Relaxed crystal structures

LiZnBO3 (Cc), relaxed in r2SCANh:
{"group": "Cc", "cell": {"a": 8.766, "b": 5.041, "c": 6.025, "beta": 118.75}, "sites": [["Li", "4a", 0, 0.087, 0], ["Zn", "4a", 0.1655, 0.4113, 0.5005], ["B", "4a", 0.3567, 0.0903, 0.082], ["O", "4a", 0.007, 0.4515, 0.1209], ["O", "4a", 0.214, 0.043, 0.5502], ["O", "4a", 0.3657, 0.3628, 0.0989]]}
